Relaxed point defects in TiVInC (P63mc)

Each is one defect in a periodic cell, named by the atoms that it adds and removes. Nearby atoms may have rearranged, and its site needn't be the most stable one. Unless it was free, the lattice is the bulk crystal's, which may come from another functional.

One C vacancy (C23In24Ti24V24, net moment 2.6 μB), relaxed in r2SCAN:
95
Lattice="-9.2293 -5.3286 0 9.2293 -5.3286 0 0 0 13.7973" pbc="T T T"
C -1.54 -7.973 0.028
C 1.54 -7.973 0.028
C -6.135 -5.337 0.028
C -3.076 -5.329 0.034
C 0 -5.328 0.031
C 3.076 -5.329 0.034
C 6.135 -5.337 0.028
C -4.615 -2.665 0.031
C -1.554 -2.676 0.028
C 1.554 -2.676 0.028
C 4.615 -2.665 0.031
Ti 0 -8.873 1.143
Ti -1.545 -0.892 1.143
Ti 1.545 -0.892 1.143
Ti -4.614 -6.223 1.162
Ti -1.533 -6.213 1.162
Ti 1.533 -6.213 1.162
Ti 4.614 -6.223 1.162
Ti -6.167 -3.56 1.154
Ti -3.082 -3.55 1.162
Ti 3.082 -3.55 1.162
Ti 6.167 -3.56 1.154
Ti 0 -3.536 1.154
In -3.075 -7.107 3.588
In 0 -7.115 3.58
In 3.075 -7.107 3.588
In -7.697 -4.444 3.582
In -4.618 -4.44 3.588
In -1.536 -4.438 3.588
In 1.536 -4.438 3.588
In 4.618 -4.44 3.588
In 7.697 -4.444 3.582
In -3.067 -1.771 3.58
In 0 -1.77 3.582
In 3.067 -1.771 3.58
V 0 -8.88 5.906
V -4.616 -6.216 5.906
V -1.538 -6.218 5.906
V 1.538 -6.218 5.906
V 4.616 -6.216 5.906
V -6.152 -3.552 5.908
V -3.075 -3.552 5.906
V 0 -3.554 5.908
V 3.075 -3.552 5.906
V 6.152 -3.552 5.908
V -1.539 -0.888 5.906
V 1.539 -0.888 5.906
C -1.539 -7.993 6.926
C 1.539 -7.993 6.926
C -6.153 -5.327 6.926
C -3.076 -5.329 6.925
C 0 -5.328 6.925
C 3.076 -5.329 6.925
C 6.153 -5.327 6.926
C -4.615 -2.664 6.925
C -1.537 -2.665 6.926
C 1.537 -2.665 6.926
C 4.615 -2.664 6.925
C 0 0 6.926
Ti -3.077 -7.104 8.054
Ti 0 -7.104 8.053
Ti 3.077 -7.104 8.054
Ti -7.69 -4.44 8.056
Ti -4.613 -4.44 8.054
Ti -1.539 -4.442 8.054
Ti 1.539 -4.442 8.054
Ti 4.613 -4.44 8.054
Ti 7.69 -4.44 8.056
Ti -3.077 -1.776 8.053
Ti 0 -1.778 8.056
Ti 3.077 -1.776 8.053
In 0 -8.887 10.481
In -4.62 -6.212 10.488
In -1.54 -6.224 10.488
In 1.54 -6.224 10.488
In 4.62 -6.212 10.488
In 0 -3.56 10.485
In -6.146 -3.549 10.485
In -3.069 -3.55 10.488
In 3.069 -3.55 10.488
In 6.146 -3.549 10.485
In -1.533 -0.885 10.481
In 1.533 -0.885 10.481
V -3.078 -7.104 12.811
V 0 -7.115 12.814
V 3.078 -7.104 12.811
V -7.67 -4.428 12.801
V -4.613 -4.44 12.811
V -1.538 -4.442 12.811
V 1.538 -4.442 12.811
V 4.613 -4.44 12.811
V 7.67 -4.428 12.801
V -3.068 -1.771 12.814
V 0 -1.8 12.801
V 3.068 -1.771 12.814
